Relaxed structures: Fd-3m TiW(111) [bcc (111)] on P63/mmc Ru(0001)

1 cell of TiW(111) on 3 of Ru(0001), with [1-10] along [1-100]; the film is strained by +4.3% and +4.3% in the plane and −4.3% along its normal. The learned potential PET-MAD placed the film on the substrate, for up to three pairs of terminations. DFT then relaxed up to 6 Å on each side of the interface, with the rest of the substrate held and the rest of the film rigid, and the same atoms of each slab alone.

The interface (18 Ru, 8 Ti and 8 W atoms), relaxed in r2SCAN+rVV10:
34
Lattice="0 4.6751 0 -4.0487 -2.3375 0 0 0 38.4" pbc="T T F"
Ru -4.048 -0.78 6.661
Ru -2.698 1.557 6.661
Ru -1.349 3.895 6.661
Ru -2.699 -1.558 8.713
Ru -1.349 0.78 8.713
Ru 0 3.117 8.713
Ru -2.7 1.557 10.865
Ru -0.001 1.557 10.865
Ru -1.35 3.895 10.865
Ru -2.702 -1.553 13.003
Ru -1.35 0.78 12.999
Ru -0.006 3.116 12.999
Ru -4.048 -0.771 15.077
Ru -1.358 -0.776 15.132
Ru -2.696 1.561 15.137
Ru -0.094 3.059 17.23
Ru -2.697 -1.433 17.267
Ru -1.225 0.723 17.251
Ti -2.714 1.486 19.002
W -1.36 3.828 19.648
W -0.012 1.509 20.423
Ti -2.71 1.53 21.466
Ti -1.355 3.879 22.24
W 0 1.552 23.085
W -2.692 1.571 24.008
Ti -1.342 -0.767 24.876
Ti -4.041 -0.767 25.765
W -2.692 1.57 26.636
W -1.343 -0.767 27.516
Ti -4.041 -0.767 28.363
Ti -2.691 1.573 29.278
W -1.339 -0.769 30.189
W -4.037 -0.774 30.845
Ti -2.687 1.573 31.785

The strained slab of Fd-3m TiW(111) [bcc (111)] alone (8 Ti and 8 W atoms), relaxed in r2SCAN+rVV10:
16
Lattice="0 4.6751 0 -4.0487 -2.3375 0 0 0 26.88" pbc="T T F"
Ti -2.747 1.495 7.014
W -1.375 3.868 7.96
W -0.022 1.537 8.594
Ti -2.727 1.527 9.466
Ti -1.367 3.883 10.398
W -0.015 1.549 11.244
W -2.715 1.548 12.127
Ti -1.365 3.885 12.995
Ti -0.015 1.548 13.884
W -2.715 1.547 14.755
W -1.366 3.885 15.635
Ti -0.015 1.547 16.482
Ti -2.714 1.55 17.397
W -1.361 3.884 18.308
W -0.011 1.541 18.964
Ti -2.71 1.55 19.904

The strained slab of Fd-3m TiW(111) [bcc (111)] alone (8 Ti and 8 W atoms), relaxed in r2SCAN+rVV10:
16
Lattice="0 4.6751 0 -4.0487 -2.3375 0 0 0 25.92" pbc="T T F"
W -0.005 1.524 6.617
W -2.709 1.511 7.305
Ti -1.359 3.848 7.956
Ti -0.004 1.522 8.98
W -2.695 1.536 9.848
W -1.341 3.88 10.681
Ti -4.034 -0.785 11.569
Ti -2.684 1.553 12.457
W -1.335 3.89 13.328
W -4.035 -0.784 14.204
Ti -2.683 1.554 15.086
Ti -1.331 3.891 15.932
W -4.028 -0.782 16.859
W -2.669 1.56 17.772
Ti -1.315 3.898 18.454
Ti -4.015 -0.775 19.343

The interface (18 Ru, 8 Ti and 8 W atoms), relaxed in r2SCAN+rVV10:
34
Lattice="0 4.6751 0 -4.0487 -2.3375 0 0 0 38.4" pbc="T T F"
Ru -4.048 -0.78 6.724
Ru -2.698 1.557 6.724
Ru -1.349 3.895 6.724
Ru -2.699 -1.558 8.776
Ru -1.349 0.78 8.776
Ru 0 3.117 8.776
Ru -2.7 1.557 10.928
Ru -0.001 1.557 10.928
Ru -1.35 3.895 10.928
Ru -2.704 -1.562 13.06
Ru -1.357 0.775 13.059
Ru -0.005 3.116 13.067
Ru -1.358 -0.774 15.124
Ru -0.006 1.55 15.21
Ru -2.706 1.552 15.197
Ru -1.464 0.689 17.338
Ru -2.568 3.052 17.311
Ru -0.026 3.252 17.331
Ti -4.031 -0.8 19.02
Ti -2.683 1.538 19.612
W -1.339 3.879 20.475
W -4.027 -0.788 21.509
Ti -2.674 1.553 22.315
Ti -1.318 3.898 23.136
W -4.012 -0.766 24.065
W -2.663 1.572 24.94
Ti -1.313 3.909 25.809
Ti -4.012 -0.766 26.698
W -2.663 1.572 27.574
W -1.315 3.909 28.439
Ti -4.014 -0.766 29.301
Ti -2.66 1.57 30.338
W -1.312 3.902 30.987
W -4.018 -0.768 31.689

The strained slab of Fd-3m TiW(111) [bcc (111)] alone (8 Ti and 8 W atoms), relaxed in r2SCAN+rVV10:
16
Lattice="0 4.6751 0 -4.0487 -2.3375 0 0 0 25.92" pbc="T T F"
Ti -0.021 1.511 6.599
Ti -2.716 1.517 7.531
W -1.375 3.84 8.18
W -0.029 1.497 9.061
Ti -2.731 1.493 10.018
Ti -1.37 3.849 10.806
W -0.017 1.518 11.716
W -2.717 1.519 12.592
Ti -1.366 3.856 13.461
Ti -0.017 1.519 14.349
W -2.717 1.518 15.225
W -1.368 3.855 16.09
Ti -0.019 1.518 16.952
Ti -2.714 1.517 17.989
W -1.365 3.849 18.638
W -0.023 1.516 19.341
